Relaxed structures from a DFT study of CCHCCHC adsorbed on Ni(111)

They can include metastable forms and reference structures, such as a clean host or a free molecule. Learned potentials proposed many of the starting structures, and made any amorphous part.

A slab (C5H2Ni64, net moment 36.6 μB), relaxed in rev-vdW-DF2 with the first 32 atoms held:
71
Lattice="9.8909 0 0 -4.9455 8.5658 0 0 0 22.5" pbc="T T F"
Ni 0 0 6
Ni 2.473 0 6
Ni 4.946 0 6
Ni 7.418 0 6
Ni -1.236 2.141 6
Ni 1.236 2.141 6
Ni 3.709 2.141 6
Ni 6.182 2.141 6
Ni -2.473 4.283 6
Ni 0 4.283 6
Ni 2.473 4.283 6
Ni 4.946 4.283 6
Ni -3.709 6.424 6
Ni -1.236 6.424 6
Ni 1.236 6.424 6
Ni 3.709 6.424 6
Ni 0 1.428 8.019
Ni 2.473 1.428 8.019
Ni 4.946 1.428 8.019
Ni 7.418 1.428 8.019
Ni -1.236 3.569 8.019
Ni 1.236 3.569 8.019
Ni 3.709 3.569 8.019
Ni 6.182 3.569 8.019
Ni -2.473 5.71 8.019
Ni 0 5.71 8.019
Ni 2.473 5.71 8.019
Ni 4.946 5.71 8.019
Ni -3.709 7.852 8.019
Ni -1.236 7.852 8.019
Ni 1.236 7.852 8.019
Ni 3.709 7.852 8.019
Ni 1.248 0.701 10.026
Ni 6.178 0.708 10.036
Ni 8.659 0.701 10.025
Ni 0.009 2.844 10.019
Ni 2.485 2.843 10.037
Ni 4.946 2.844 10.035
Ni 7.42 2.848 10.032
Ni -1.235 5 10.019
Ni 1.238 4.992 10.02
Ni 3.712 4.989 10.03
Ni 6.182 4.995 10.026
Ni -2.474 7.145 10.027
Ni 0 7.146 10.039
Ni 2.473 7.133 10.031
Ni 4.935 7.123 10.042
Ni 3.731 0.719 10.093
Ni 2.491 0.001 12.042
Ni -1.226 2.126 12.024
Ni 1.21 2.092 12.019
Ni 6.22 2.151 12.036
Ni -0.067 4.233 11.996
Ni -2.47 4.28 12.026
Ni -3.705 6.425 12.024
Ni -1.286 6.412 12.018
Ni -4.933 8.551 12.023
Ni 7.448 0.035 12.074
Ni 2.383 4.241 12.051
Ni 5.001 4.274 12.071
Ni 1.16 6.344 12.051
Ni 3.741 6.429 12.095
Ni 4.966 0.006 12.209
Ni 3.735 2.135 12.204
C 3.752 3.652 13.26
C 1.347 7.817 13.26
C 2.7 5.821 13.574
C 2.918 4.476 14.06
C 1.647 6.683 14.06
H 2.364 4.082 14.924
H 1.034 6.405 14.93

A slab (C5H2Ni64, net moment 36.6 μB), relaxed in rev-vdW-DF2 with the first 32 atoms held:
71
Lattice="9.8909 0 0 -4.9455 8.5658 0 0 0 22.5" pbc="T T F"
Ni 0 0 6
Ni 2.473 0 6
Ni 4.946 0 6
Ni 7.418 0 6
Ni -1.236 2.141 6
Ni 1.236 2.141 6
Ni 3.709 2.141 6
Ni 6.182 2.141 6
Ni -2.473 4.283 6
Ni 0 4.283 6
Ni 2.473 4.283 6
Ni 4.946 4.283 6
Ni -3.709 6.424 6
Ni -1.236 6.424 6
Ni 1.236 6.424 6
Ni 3.709 6.424 6
Ni 0 1.428 8.019
Ni 2.473 1.428 8.019
Ni 4.946 1.428 8.019
Ni 7.418 1.428 8.019
Ni -1.236 3.569 8.019
Ni 1.236 3.569 8.019
Ni 3.709 3.569 8.019
Ni 6.182 3.569 8.019
Ni -2.473 5.71 8.019
Ni 0 5.71 8.019
Ni 2.473 5.71 8.019
Ni 4.946 5.71 8.019
Ni -3.709 7.852 8.019
Ni -1.236 7.852 8.019
Ni 1.236 7.852 8.019
Ni 3.709 7.852 8.019
Ni 1.238 0.711 10.025
Ni 3.713 0.711 10.028
Ni 6.183 0.709 10.04
Ni 8.654 0.707 10.024
Ni -0.005 2.858 10.014
Ni 2.476 2.856 10.025
Ni 4.953 2.854 10.023
Ni 7.417 2.861 10.018
Ni -1.241 4.995 10.018
Ni 1.242 5.001 10.024
Ni -2.468 7.132 10.023
Ni 0.005 7.14 10.04
Ni 2.491 7.128 10.034
Ni 3.736 4.983 10.058
Ni 6.182 4.997 10.077
Ni 4.971 7.122 10.058
Ni 9.854 0.003 12.022
Ni 2.407 0.06 12.05
Ni -1.225 2.131 12.02
Ni 1.176 2.176 11.998
Ni 3.624 2.169 12.05
Ni -2.424 4.255 12.028
Ni 0.015 4.278 12.02
Ni 2.452 4.313 12.022
Ni 1.267 6.419 12.03
Ni 3.742 6.405 12.047
Ni 2.492 8.542 12.03
Ni 6.247 2.118 12.066
Ni -1.184 6.38 12.066
Ni 0.038 8.544 12.095
Ni 4.974 4.268 12.211
Ni -3.681 6.407 12.211
C 4.996 2.737 13.254
C -2.345 7.153 13.254
C 3.948 0.576 13.582
C 4.169 1.92 14.067
C -2.05 8.278 14.067
H 3.627 2.316 14.938
H -2.665 8.55 14.938
